Relaxed crystal structures

SiPF7 (R3m), relaxed in r2SCAN+rVV10:
{"group": "R3m", "cell": {"a": 7.485, "c": 8.935}, "sites": [["Si", "3a", 0, 0, 0], ["F", "3a", 0, 0, 0.174], ["F", "9b", 0.8868, 0.1132, 0.9403], ["P", "3a", 0, 0, 0.5391], ["F", "9b", 0.8946, 0.1054, 0.4506]]}

SiPF7 (P1), relaxed in r2SCAN+rVV10:
{"group": "P1", "cell": {"a": 5.44, "b": 5.351, "c": 4.543, "alpha": 89.95, "beta": 88.53, "gamma": 88.82}, "sites": [["Si", "1a", 0, 0, 0], ["F", "1a", 0.0095, 0.008, 0.3436], ["F", "1a", 0.2581, 0.9146, 0.8747], ["F", "1a", 0.9326, 0.2673, 0.8854], ["F", "1a", 0.8016, 0.812, -0.0942], ["P", "1a", 0.4938, 0.48, 0.4523], ["F", "1a", 0.5232, 0.1988, 0.3454], ["F", "1a", 0.2172, 0.5184, 0.3593], ["F", "1a", 0.4366, 0.4185, 0.7862]]}

(BF3)(PF3) (P1), relaxed in r2SCAN+rVV10:
{"group": "P1", "cell": {"a": 6.215, "b": 4.601, "c": 4.453, "alpha": 107.99, "beta": 80.84, "gamma": 83.01}, "sites": [["B", "1a", 0, 0, 0.273], ["F", "1a", 0.0679, 0.9073, 0.4996], ["F", "1a", 0.0876, 0.2144, 0.1853], ["F", "1a", 0.8448, 0.8769, 0.1366], ["P", "1a", 0.4917, 0.5607, 0.5426], ["F", "1a", 0.6948, 0.4361, 0.6726], ["F", "1a", 0.5063, 0.9153, 0.6789], ["F", "1a", 0.3033, 0.5642, 0.8291]]}

SiPF7 (P213), relaxed in r2SCAN+rVV10:
{"group": "P2_13", "cell": {"a": 8.04}, "sites": [["Si", "4a", 0.132, 0.132, 0.132], ["F", "4a", 0.2438, 0.2438, 0.2438], ["F", "12b", 0.2428, 0.0211, 0.0173], ["P", "4a", 0.8463, 0.8463, 0.8463], ["F", "12b", 0.7653, 0.9707, 0.9746]]}

SiPF7 (P213), relaxed in r2SCAN:
{"group": "P2_13", "cell": {"a": 8.298}, "sites": [["Si", "4a", 0.1339, 0.1339, 0.1339], ["F", "4a", 0.2423, 0.2423, 0.2423], ["F", "12b", 0.2415, 0.0248, 0.0247], ["P", "4a", 0.8489, 0.8489, 0.8489], ["F", "12b", 0.7701, 0.9701, 0.9724]]}

(BF3)(PF3) (P213), relaxed in r2SCAN+rVV10:
{"group": "P2_13", "cell": {"a": 7.909}, "sites": [["B", "4a", 0.0997, 0.0997, 0.0997], ["F", "12b", 0.2352, 0.0345, 0.0292], ["P", "4a", 0.8399, 0.8399, 0.8399], ["F", "12b", 0.7593, 0.9677, 0.971]]}

(BF3)(PF3) (P212121), relaxed in r2SCAN+rVV10:
{"group": "P2_12_12_1", "cell": {"a": 8.116, "b": 8.933, "c": 6.557}, "sites": [["B", "4a", 0.107, 0.0882, 0.2694], ["F", "4a", 0.2483, 0.0233, 0.228], ["F", "4a", 1.0659, 0.214, 0.179], ["F", "4a", 0.0054, 0.026, 0.4009], ["P", "4a", 0.8595, 0.8598, 0.7986], ["F", "4a", 0.7613, 0.7569, 0.9539], ["F", "4a", 0.9998, 0.7444, 0.7491], ["F", "4a", 0.9565, -0.0482, 0.9667]]}

PF3·2HF (P1), relaxed in r2SCAN+rVV10:
{"group": "P1", "cell": {"a": 5.412, "b": 4.551, "c": 4.359, "alpha": 113.05, "beta": 92.62, "gamma": 91.66}, "sites": [["P", "1a", 0.527, 0.512, 0.46], ["F", "1a", 0.5016, 0.146, 0.2182], ["F", "1a", 0.2538, 0.5947, 0.3936], ["F", "1a", 0.4813, 0.4606, 0.7907], ["F", "1a", -0.03, 0.1667, 0.6109], ["F", "1a", 0.9872, 0.8866, 0.9959], ["H", "1a", 0.9794, 1.0587, 0.7623], ["H", "1a", 0.9852, 0.9887, 0.2351]]}

SiPF7 (Pmn21), relaxed in r2SCAN+rVV10:
{"group": "Pmn2_1", "cell": {"a": 7.762, "b": 4.54, "c": 7.69}, "sites": [["Si", "2a", 0, 0.1811, 0], ["P", "2a", 0, 0.6333, 0.4883], ["F", "2a", 0, 0.0758, 0.8072], ["F", "2a", 0, 0.5254, 0.0046], ["F", "2a", 0, 0.9696, 0.4365], ["F", "4b", 0.1523, 0.5383, 0.363], ["F", "4b", 0.1647, 0.0664, 0.0951]]}

SiPF7 (P1), relaxed in r2SCAN+rVV10:
{"group": "P1", "cell": {"a": 6.696, "b": 4.591, "c": 4.605, "alpha": 105.55, "beta": 90.41, "gamma": 88.53}, "sites": [["Si", "1a", 0, 0, 0], ["F", "1a", -0.0112, 0.3382, -0.0087], ["F", "1a", -0.0069, -0.0182, 0.3343], ["F", "1a", 0.197, 0.8472, 0.8486], ["F", "1a", 0.813, 0.8394, 0.8309], ["P", "1a", 0.5409, 0.253, 0.4434], ["F", "1a", 0.5023, 0.9038, 0.3766], ["F", "1a", 0.5101, 0.3361, 0.7951], ["F", "1a", 0.3246, 0.3486, 0.3607]]}
